Relaxed structures from a DFT study of NbHCp adsorbed on Si-terminated NbSi2(10-12)

They can include metastable forms and reference structures, such as a clean host or a free molecule. Learned potentials proposed many of the starting structures, and made any amorphous part.

A slab (C5H6Nb28Si60), relaxed in rev-vdW-DF2 with the first 45 atoms held:
99
Lattice="14.3393 0 0 -4.658 10.7008 0 0 0 25" pbc="T T F"
Si 10.837 1.617 6
Si 6.56 2.243 6.037
Si -0.275 5.184 6
Si 9.787 5.81 6.037
Si 2.952 8.751 6
Si -1.325 9.377 6.037
Si 13.782 0.504 6.487
Si 2.67 4.071 6.487
Si 5.897 7.638 6.487
Nb 8.364 0.541 6.881
Si 4.105 1.081 6.863
Nb 11.592 4.108 6.881
Si 7.332 4.648 6.863
Nb 0.479 7.674 6.881
Si 10.559 8.215 6.863
Nb 0.284 2.986 7.313
Nb 3.511 6.553 7.313
Nb 6.738 10.12 7.313
Nb 1.702 0.082 7.744
Nb 4.929 3.648 7.744
Nb 8.156 7.215 7.744
Si 9.119 3.031 7.763
Si -1.993 6.598 7.763
Si 1.234 10.165 7.763
Si 12.238 1.901 8.138
Si 1.126 5.468 8.138
Si 4.353 9.035 8.138
Si 6.803 2.023 8.588
Si 2.526 2.649 8.626
Si 10.03 5.59 8.588
Si 5.753 6.216 8.626
Si -1.082 9.157 8.588
Si 8.981 9.783 8.626
Si 9.748 0.911 9.076
Si -1.364 4.478 9.076
Si 1.863 8.045 9.076
Nb 4.331 0.947 9.47
Si 0.071 1.487 9.451
Nb 7.558 4.514 9.47
Si 3.298 5.054 9.451
Nb 10.785 8.081 9.47
Si 6.525 8.621 9.451
Nb 10.589 3.393 9.901
Nb -0.523 6.96 9.901
Nb 2.704 10.526 9.901
Nb 11.993 0.492 10.301
Si 5.097 3.44 10.331
Nb 0.891 4.056 10.33
Si 8.311 6.999 10.318
Nb 4.12 7.621 10.306
Si -2.818 10.55 10.299
Si 8.239 2.282 10.7
Si 11.445 5.87 10.703
Si 0.349 9.425 10.704
Si 2.806 2.443 11.085
Si 12.836 3.039 11.161
Si 5.959 6.026 11.249
Si 1.738 6.601 11.192
Si 4.945 10.195 11.18
Si 9.171 9.58 11.264
Si 5.702 1.354 11.661
Si 8.963 4.905 11.685
Si -2.179 8.45 11.708
Nb 0.369 1.392 12.076
Nb 3.542 4.871 12.091
Nb 6.761 8.525 12.053
Si 10.446 1.884 12.205
Si -0.735 5.52 12.168
Si 2.572 9.058 12.227
Nb 3.33 0.168 12.368
Nb 6.651 3.791 12.376
Nb 9.814 7.343 12.389
Nb 0.089 8.012 12.845
Si 12.311 0.285 12.934
Nb 7.945 0.919 12.884
Nb 11.197 4.454 12.86
Si 4.371 7.369 12.936
Si 1.003 3.93 13.004
Si 7.466 6.203 13.198
Si -3.69 9.725 13.223
H 5.018 4.003 13.426
Si 2.728 2.4 13.47
Si 12.935 2.731 13.581
Si 8.954 3.32 13.607
Si 1.75 6.24 13.619
Si -2.192 6.881 13.638
Si 4.933 9.788 13.585
Si 0.926 10.387 13.636
Nb 5.11 2.184 14.224
H 6.874 4.109 15.909
H 4.211 4.529 16.035
C 6.118 3.35 16.084
C 4.713 3.571 16.155
H 7.316 1.464 16.275
C 6.347 1.959 16.267
C 4.076 2.322 16.421
C 5.083 1.323 16.483
H 3.011 2.165 16.57
H 4.922 0.267 16.678

A slab (C5H6Nb28Si60), relaxed in rev-vdW-DF2 with the first 45 atoms held:
99
Lattice="14.3393 0 0 -4.658 10.7008 0 0 0 25" pbc="T T F"
Si 10.837 1.617 6
Si 6.56 2.243 6.037
Si -0.275 5.184 6
Si 9.787 5.81 6.037
Si 2.952 8.751 6
Si -1.325 9.377 6.037
Si 13.782 0.504 6.487
Si 2.67 4.071 6.487
Si 5.897 7.638 6.487
Nb 8.364 0.541 6.881
Si 4.105 1.081 6.863
Nb 11.592 4.108 6.881
Si 7.332 4.648 6.863
Nb 0.479 7.674 6.881
Si 10.559 8.215 6.863
Nb 0.284 2.986 7.313
Nb 3.511 6.553 7.313
Nb 6.738 10.12 7.313
Nb 1.702 0.082 7.744
Nb 4.929 3.648 7.744
Nb 8.156 7.215 7.744
Si 9.119 3.031 7.763
Si -1.993 6.598 7.763
Si 1.234 10.165 7.763
Si 12.238 1.901 8.138
Si 1.126 5.468 8.138
Si 4.353 9.035 8.138
Si 6.803 2.023 8.588
Si 2.526 2.649 8.626
Si 10.03 5.59 8.588
Si 5.753 6.216 8.626
Si -1.082 9.157 8.588
Si 8.981 9.783 8.626
Si 9.748 0.911 9.076
Si -1.364 4.478 9.076
Si 1.863 8.045 9.076
Nb 4.331 0.947 9.47
Si 0.071 1.487 9.451
Nb 7.558 4.514 9.47
Si 3.298 5.054 9.451
Nb 10.785 8.081 9.47
Si 6.525 8.621 9.451
Nb 10.589 3.393 9.901
Nb -0.523 6.96 9.901
Nb 2.704 10.526 9.901
Nb 12.001 0.502 10.321
Si 5.092 3.417 10.312
Nb 0.894 4.049 10.323
Si 8.302 6.984 10.315
Nb 4.117 7.622 10.314
Si -2.801 10.561 10.319
Si 8.215 2.306 10.71
Si 11.432 5.859 10.726
Si 0.337 9.45 10.712
Si 1.736 6.617 11.135
Si 2.73 2.42 11.235
Si 12.844 3.074 11.174
Si 9.175 9.572 11.24
Si 4.948 10.193 11.173
Si 5.955 5.989 11.254
Si 5.702 1.329 11.708
Si 8.938 4.888 11.716
Si -2.168 8.46 11.702
Nb 0.321 1.398 12.049
Nb 3.549 4.925 12.007
Si -0.709 5.432 12.057
Nb 6.748 8.503 12.054
Si 10.446 1.901 12.204
Si 2.55 9.057 12.208
Nb 3.352 0.203 12.406
Nb 6.587 3.766 12.402
Nb 9.787 7.353 12.407
Nb 7.953 0.891 12.871
Nb 11.21 4.436 12.896
Si 4.324 7.45 12.939
Nb 0.083 7.999 12.879
Si 12.272 0.18 12.952
Si 1.115 3.895 13.012
Si 4.169 2.647 13.196
Si 7.433 6.194 13.211
Si -3.704 9.789 13.205
Si 12.757 2.514 13.547
Si 1.97 6.234 13.522
Si 8.911 3.292 13.615
Si 4.995 9.839 13.586
Si 1.016 10.455 13.611
Si -2.395 6.852 13.658
Nb -0.307 5.763 14.674
H 0.018 7.59 14.806
H 0.602 3.107 16.102
H 12.325 3.739 16.39
C 0.202 4.084 16.364
C -1.174 4.414 16.522
C 0.972 5.251 16.65
H 2.057 5.314 16.658
C -1.263 5.787 16.887
C 0.065 6.302 16.975
H -2.178 6.337 17.088
H 0.337 7.317 17.25

A slab (C5H6Nb28Si60), relaxed in rev-vdW-DF2 with the first 45 atoms held:
99
Lattice="14.3393 0 0 -4.658 10.7008 0 0 0 25" pbc="T T F"
Si 10.837 1.617 6
Si 6.56 2.243 6.037
Si -0.275 5.184 6
Si 9.787 5.81 6.037
Si 2.952 8.751 6
Si -1.325 9.377 6.037
Si 13.782 0.504 6.487
Si 2.67 4.071 6.487
Si 5.897 7.638 6.487
Nb 8.364 0.541 6.881
Si 4.105 1.081 6.863
Nb 11.592 4.108 6.881
Si 7.332 4.648 6.863
Nb 0.479 7.674 6.881
Si 10.559 8.215 6.863
Nb 0.284 2.986 7.313
Nb 3.511 6.553 7.313
Nb 6.738 10.12 7.313
Nb 1.702 0.082 7.744
Nb 4.929 3.648 7.744
Nb 8.156 7.215 7.744
Si 9.119 3.031 7.763
Si -1.993 6.598 7.763
Si 1.234 10.165 7.763
Si 12.238 1.901 8.138
Si 1.126 5.468 8.138
Si 4.353 9.035 8.138
Si 6.803 2.023 8.588
Si 2.526 2.649 8.626
Si 10.03 5.59 8.588
Si 5.753 6.216 8.626
Si -1.082 9.157 8.588
Si 8.981 9.783 8.626
Si 9.748 0.911 9.076
Si -1.364 4.478 9.076
Si 1.863 8.045 9.076
Nb 4.331 0.947 9.47
Si 0.071 1.487 9.451
Nb 7.558 4.514 9.47
Si 3.298 5.054 9.451
Nb 10.785 8.081 9.47
Si 6.525 8.621 9.451
Nb 10.589 3.393 9.901
Nb -0.523 6.96 9.901
Nb 2.704 10.526 9.901
Nb 12.001 0.502 10.321
Si 5.092 3.417 10.312
Nb 0.894 4.049 10.323
Si 8.302 6.984 10.315
Nb 4.117 7.623 10.314
Si -2.801 10.561 10.32
Si 8.215 2.306 10.71
Si 11.432 5.859 10.727
Si 0.337 9.45 10.712
Si 1.736 6.616 11.135
Si 2.731 2.42 11.235
Si 12.844 3.074 11.174
Si 9.176 9.572 11.24
Si 4.949 10.194 11.174
Si 5.955 5.989 11.254
Si 5.701 1.329 11.709
Si 8.938 4.888 11.716
Si -2.168 8.46 11.703
Nb 0.321 1.398 12.049
Nb 3.55 4.925 12.007
Si -0.709 5.432 12.058
Nb 6.749 8.503 12.053
Si 10.445 1.901 12.204
Si 2.551 9.057 12.208
Nb 3.352 0.203 12.406
Nb 6.587 3.767 12.402
Nb 9.787 7.352 12.408
Nb 7.953 0.891 12.871
Nb 11.21 4.435 12.896
Si 4.325 7.448 12.939
Nb 0.084 7.999 12.879
Si 12.274 0.178 12.953
Si 1.115 3.894 13.011
Si 4.168 2.647 13.196
Si 7.433 6.194 13.211
Si -3.704 9.789 13.206
Si 12.755 2.511 13.546
Si 1.97 6.234 13.521
Si 8.911 3.292 13.615
Si 4.991 9.835 13.587
Si 1.016 10.454 13.611
Si -2.395 6.851 13.659
Nb -0.305 5.762 14.675
H 0.016 7.59 14.807
H 0.622 3.109 16.096
H 12.341 3.726 16.389
C 0.217 4.083 16.36
C -1.161 4.405 16.522
C 0.98 5.254 16.647
H 2.065 5.323 16.653
C -1.257 5.777 16.89
C 0.068 6.299 16.976
H -2.175 6.322 17.093
H 0.335 7.316 17.251

A slab (C5H6Nb28Si60), relaxed in rev-vdW-DF2 with the first 45 atoms held:
99
Lattice="14.3393 0 0 -4.658 10.7008 0 0 0 25" pbc="T T F"
Si 10.837 1.617 6
Si 6.56 2.243 6.037
Si -0.275 5.184 6
Si 9.787 5.81 6.037
Si 2.952 8.751 6
Si -1.325 9.377 6.037
Si 13.782 0.504 6.487
Si 2.67 4.071 6.487
Si 5.897 7.638 6.487
Nb 8.364 0.541 6.881
Si 4.105 1.081 6.863
Nb 11.592 4.108 6.881
Si 7.332 4.648 6.863
Nb 0.479 7.674 6.881
Si 10.559 8.215 6.863
Nb 0.284 2.986 7.313
Nb 3.511 6.553 7.313
Nb 6.738 10.12 7.313
Nb 1.702 0.082 7.744
Nb 4.929 3.648 7.744
Nb 8.156 7.215 7.744
Si 9.119 3.031 7.763
Si -1.993 6.598 7.763
Si 1.234 10.165 7.763
Si 12.238 1.901 8.138
Si 1.126 5.468 8.138
Si 4.353 9.035 8.138
Si 6.803 2.023 8.588
Si 2.526 2.649 8.626
Si 10.03 5.59 8.588
Si 5.753 6.216 8.626
Si -1.082 9.157 8.588
Si 8.981 9.783 8.626
Si 9.748 0.911 9.076
Si -1.364 4.478 9.076
Si 1.863 8.045 9.076
Nb 4.331 0.947 9.47
Si 0.071 1.487 9.451
Nb 7.558 4.514 9.47
Si 3.298 5.054 9.451
Nb 10.785 8.081 9.47
Si 6.525 8.621 9.451
Nb 10.589 3.393 9.901
Nb -0.523 6.96 9.901
Nb 2.704 10.526 9.901
Nb 11.993 0.492 10.301
Si 5.097 3.44 10.331
Nb 0.891 4.056 10.33
Si 8.311 6.999 10.318
Nb 4.12 7.621 10.306
Si -2.818 10.551 10.299
Si 8.239 2.282 10.7
Si 11.445 5.87 10.703
Si 0.349 9.425 10.704
Si 2.807 2.443 11.084
Si 12.836 3.039 11.161
Si 5.959 6.026 11.249
Si 1.738 6.602 11.192
Si 4.944 10.195 11.179
Si 9.171 9.581 11.264
Si 5.702 1.354 11.662
Si 8.963 4.905 11.685
Si -2.179 8.45 11.708
Nb 0.368 1.392 12.076
Nb 3.542 4.872 12.091
Nb 6.761 8.525 12.053
Si 10.446 1.884 12.205
Si -0.735 5.521 12.168
Si 2.572 9.06 12.228
Nb 3.33 0.168 12.368
Nb 6.651 3.791 12.375
Nb 9.814 7.343 12.389
Nb 0.089 8.013 12.846
Si 12.311 0.286 12.934
Nb 7.945 0.919 12.884
Nb 11.197 4.455 12.86
Si 4.37 7.371 12.936
Si 1.002 3.932 13.004
Si 7.466 6.203 13.199
Si -3.69 9.725 13.223
H 5.018 4.007 13.425
Si 2.726 2.4 13.468
Si 12.936 2.733 13.581
Si 8.954 3.32 13.607
Si 1.751 6.242 13.619
Si -2.192 6.881 13.639
Si 4.935 9.791 13.585
Si 0.925 10.39 13.638
Nb 5.106 2.19 14.224
H 6.894 4.09 15.913
H 4.241 4.566 16.014
C 6.122 3.348 16.086
C 4.721 3.598 16.144
H 7.279 1.439 16.297
C 6.321 1.953 16.279
C 4.057 2.365 16.412
C 5.042 1.345 16.487
H 2.988 2.232 16.556
H 4.857 0.293 16.685

A slab (C5H6Nb28Si60), relaxed in rev-vdW-DF2 with the first 45 atoms held:
99
Lattice="14.3393 0 0 -4.658 10.7008 0 0 0 25" pbc="T T F"
Si 10.837 1.617 6
Si 6.56 2.243 6.037
Si -0.275 5.184 6
Si 9.787 5.81 6.037
Si 2.952 8.751 6
Si -1.325 9.377 6.037
Si 13.782 0.504 6.487
Si 2.67 4.071 6.487
Si 5.897 7.638 6.487
Nb 8.364 0.541 6.881
Si 4.105 1.081 6.863
Nb 11.592 4.108 6.881
Si 7.332 4.648 6.863
Nb 0.479 7.674 6.881
Si 10.559 8.215 6.863
Nb 0.284 2.986 7.313
Nb 3.511 6.553 7.313
Nb 6.738 10.12 7.313
Nb 1.702 0.082 7.744
Nb 4.929 3.648 7.744
Nb 8.156 7.215 7.744
Si 9.119 3.031 7.763
Si -1.993 6.598 7.763
Si 1.234 10.165 7.763
Si 12.238 1.901 8.138
Si 1.126 5.468 8.138
Si 4.353 9.035 8.138
Si 6.803 2.023 8.588
Si 2.526 2.649 8.626
Si 10.03 5.59 8.588
Si 5.753 6.216 8.626
Si -1.082 9.157 8.588
Si 8.981 9.783 8.626
Si 9.748 0.911 9.076
Si -1.364 4.478 9.076
Si 1.863 8.045 9.076
Nb 4.331 0.947 9.47
Si 0.071 1.487 9.451
Nb 7.558 4.514 9.47
Si 3.298 5.054 9.451
Nb 10.785 8.081 9.47
Si 6.525 8.621 9.451
Nb 10.589 3.393 9.901
Nb -0.523 6.96 9.901
Nb 2.704 10.526 9.901
Nb 12.007 0.486 10.307
Si 5.073 3.424 10.332
Nb 0.883 4.05 10.293
Si 8.33 6.994 10.319
Si -2.794 10.56 10.329
Nb 4.125 7.615 10.353
Si 8.219 2.302 10.714
Si 11.439 5.872 10.714
Si 0.339 9.44 10.726
Si 12.835 3.06 11.17
Si 5.992 5.984 11.19
Si 1.717 6.658 11.2
Si 9.207 9.57 11.245
Si 4.948 10.198 11.184
Si 2.743 2.447 11.269
Si 5.69 1.343 11.744
Si -2.18 8.466 11.721
Si 8.89 4.908 11.786
Nb 0.316 1.383 12.04
Nb 3.511 4.934 12.013
Nb 6.798 8.543 12.008
Si 10.479 1.879 12.184
Si -0.667 5.466 12.18
Si 2.584 9.005 12.222
Nb 3.353 0.215 12.432
Nb 6.595 3.755 12.428
Nb 9.797 7.339 12.429
Si 12.274 0.224 12.946
Nb 7.978 0.857 12.861
Si 1.116 3.795 12.912
Nb 11.189 4.449 12.861
Nb 0.087 8.004 12.878
Si 4.593 7.299 13.022
Si -3.693 9.767 13.223
Si 4.103 2.678 13.344
Si 7.211 6.285 13.295
Si 12.8 2.589 13.563
Si 8.979 3.2 13.596
Si 1.689 6.088 13.595
Si -2.2 6.852 13.593
Si 4.933 9.699 13.578
Si 1.052 10.397 13.606
H 6.295 3.686 14.345
Nb 5.015 5.03 14.435
H 4.417 7.594 16.171
H 2.594 5.602 16.328
C 4.637 6.537 16.301
C 3.674 5.484 16.388
C 5.928 5.964 16.481
H 6.87 6.506 16.493
C 4.371 4.259 16.606
H 3.921 3.279 16.732
C 5.764 4.559 16.665
H 6.564 3.84 16.825
